Relaxed structures: P-62m Pt2Ge(10-10) on Fm-3m ThGe(100)

4 cells of Pt2Ge(10-10) on 5 of ThGe(100), with [1-21-6] along [01-3]; the film is strained by +1.2% and −4.3% in the plane and +2.5% along its normal. The learned potential PET-MAD placed the film on the substrate, for up to three pairs of terminations. DFT then relaxed up to 6 Å on each side of the interface, with the rest of the substrate held and the rest of the film rigid, and the same atoms of each slab alone.

The interface (44 Ge, 48 Pt and 20 Th atoms), relaxed in r2SCAN+rVV10:
112
Lattice="4.2951 8.5902 0 -8.5902 4.2951 0 0 0 35.84" pbc="T T F"
Ge -8.583 4.295 7.069
Ge -4.288 4.295 7.069
Ge 0.007 4.295 7.069
Ge -4.288 8.59 7.069
Ge 0.007 8.59 7.069
Th -2.142 2.148 7.237
Th -6.438 6.444 7.237
Th -2.142 6.444 7.237
Th 2.153 6.444 7.237
Th -2.142 10.739 7.237
Th 0.002 0.004 10.187
Ge -2.15 2.153 10.169
Th -4.293 4.299 10.187
Th 0.002 4.299 10.187
Ge -6.445 6.448 10.169
Ge -2.15 6.448 10.169
Ge 2.146 6.448 10.169
Th -4.293 8.595 10.187
Th 0.002 8.595 10.187
Ge -2.149 10.743 10.169
Ge -4.275 4.306 13.144
Ge -0.013 0.009 13.178
Th -2.139 2.145 13.166
Ge -0.003 4.308 13.235
Th -2.143 6.446 13.212
Th -6.432 6.455 13.181
Th 2.127 6.456 13.222
Ge -4.293 8.604 13.223
Ge -0.017 8.589 13.207
Th -2.159 10.754 13.166
Th -4.209 4.184 16.103
Ge -2.236 10.869 16.104
Ge -2.134 2.041 16.174
Th -8.554 4.364 16.177
Ge -6.245 6.364 16.163
Th 0.033 4.215 16.294
Ge 1.978 6.648 16.32
Th -4.358 8.728 16.256
Th -0.186 8.764 16.256
Ge -2.186 6.475 16.454
Pt -6.385 4.38 18.131
Pt -4.292 6.367 18.125
Pt -0.114 6.351 18.082
Pt 2.105 8.662 18.185
Pt -7.073 7.092 18.331
Pt -2.944 2.838 18.435
Pt 2.697 5.591 18.444
Pt -1.357 10.324 18.4
Ge -2.136 5.167 19.044
Ge -0.705 2.088 19.105
Ge -3.035 8.522 19.073
Ge -4.162 11.664 19.108
Ge -5.563 5.847 20.391
Ge 0.928 7.936 20.459
Ge -4.441 2.595 20.567
Ge 1.852 4.736 20.649
Pt -6.725 3.682 20.829
Pt -0.375 5.863 20.822
Pt -3.219 6.643 20.763
Pt 3.264 8.84 20.788
Pt -1.326 8.941 20.823
Pt -4.283 9.818 20.797
Pt 0.825 2.533 21.018
Pt -2 3.417 21.025
Pt -4.251 4.523 22.332
Pt 1.103 9.823 22.345
Pt 2.258 6.721 22.374
Pt -5.262 7.712 22.392
Ge -2.949 8.488 22.733
Ge -3.999 11.695 22.728
Ge -0.858 1.973 22.815
Ge -1.936 5.34 22.753
Pt 0.719 4.401 23.147
Pt -0.396 7.56 23.135
Pt -1.452 10.8 23.117
Pt -6.795 5.407 23.19
Pt -2.636 3.254 24.474
Pt -3.71 6.475 24.474
Pt 2.733 8.623 24.474
Pt -4.784 9.696 24.474
Ge -5.206 4.158 24.649
Ge 1.237 6.306 24.649
Ge -6.28 7.379 24.649
Ge 0.163 9.527 24.649
Pt 0.051 2.363 25.019
Pt -1.023 5.584 25.019
Pt -2.096 8.806 25.019
Pt -3.17 12.027 25.019
Pt -3.938 4.612 26.608
Pt 2.505 6.759 26.608
Pt -5.012 7.833 26.608
Pt 1.431 9.981 26.608
Ge -0.462 0.4 26.717
Ge -1.536 3.621 26.717
Ge -2.61 6.842 26.717
Ge -3.684 10.064 26.717
Pt 0.838 4.414 26.996
Pt -6.678 5.487 26.996
Pt -0.236 7.635 26.996
Pt -1.309 10.856 26.996
Pt -0.48 2.184 28.428
Pt -1.554 5.405 28.428
Pt -2.628 8.626 28.428
Pt -3.701 11.848 28.428
Pt -3.262 3.043 28.79
Ge -5.555 4.069 28.793
Ge 0.887 6.216 28.793
Pt -4.336 6.265 28.79
Ge -6.629 7.29 28.793
Pt 2.107 8.412 28.79
Ge -0.186 9.438 28.793
Pt -5.41 9.486 28.79

The strained slab of P-62m Pt2Ge(10-10) alone (24 Ge and 48 Pt atoms), relaxed in r2SCAN+rVV10:
72
Lattice="4.2951 8.5902 0 -8.5902 4.2951 0 0 0 24" pbc="T T F"
Ge -1.173 1.958 6.974
Pt 0.059 4.159 6.997
Pt -7.458 5.232 6.997
Ge -2.246 5.179 6.974
Pt -1.015 7.38 6.998
Ge -3.32 8.401 6.974
Pt -2.089 10.601 6.998
Ge -4.394 11.622 6.974
Pt -4.677 4.369 7.312
Pt 1.766 6.516 7.312
Pt -5.75 7.59 7.312
Pt 0.692 9.738 7.312
Pt -2.369 3.349 8.749
Pt -3.442 6.57 8.75
Pt 3 8.718 8.749
Pt -4.516 9.791 8.75
Ge -4.817 2.533 8.988
Ge 1.626 4.68 8.988
Ge -5.89 5.754 8.988
Ge 0.552 7.902 8.988
Pt 0.305 2.45 9.215
Pt -0.769 5.671 9.215
Pt -1.843 8.893 9.215
Pt -2.917 12.114 9.215
Pt -4.307 4.494 10.609
Pt 2.136 6.641 10.609
Pt -5.381 7.715 10.609
Pt 1.062 9.863 10.609
Ge -1.009 2.016 11.126
Ge -2.083 5.237 11.126
Ge -3.157 8.459 11.126
Ge -4.231 11.68 11.126
Pt 0.609 4.34 11.347
Pt -6.907 5.414 11.347
Pt -0.465 7.561 11.347
Pt -1.538 10.783 11.347
Pt -2.655 3.258 12.738
Pt -3.729 6.48 12.738
Pt 2.714 8.627 12.738
Pt -4.803 9.701 12.738
Ge -5.225 4.163 12.914
Ge 1.217 6.31 12.914
Ge -6.299 7.384 12.914
Ge 0.143 9.532 12.914
Pt 0.032 2.368 13.283
Pt -1.042 5.589 13.283
Pt -2.116 8.81 13.283
Pt -3.189 12.032 13.283
Pt -3.957 4.617 14.872
Pt 2.485 6.764 14.872
Pt -5.031 7.838 14.872
Pt 1.411 9.985 14.872
Ge -0.482 0.404 14.982
Ge -1.556 3.626 14.982
Ge -2.629 6.847 14.982
Ge -3.703 10.068 14.982
Pt 0.819 4.418 15.26
Pt -6.698 5.492 15.26
Pt -0.255 7.64 15.26
Pt -1.329 10.861 15.26
Pt -0.5 2.188 16.692
Pt -1.573 5.41 16.692
Pt -2.647 8.631 16.692
Pt -3.721 11.852 16.692
Pt -3.282 3.048 17.054
Ge -5.575 4.073 17.058
Ge 0.868 6.221 17.058
Pt -4.355 6.27 17.054
Ge -6.648 7.295 17.058
Pt 2.087 8.417 17.054
Ge -0.206 9.442 17.058
Pt -5.429 9.491 17.054
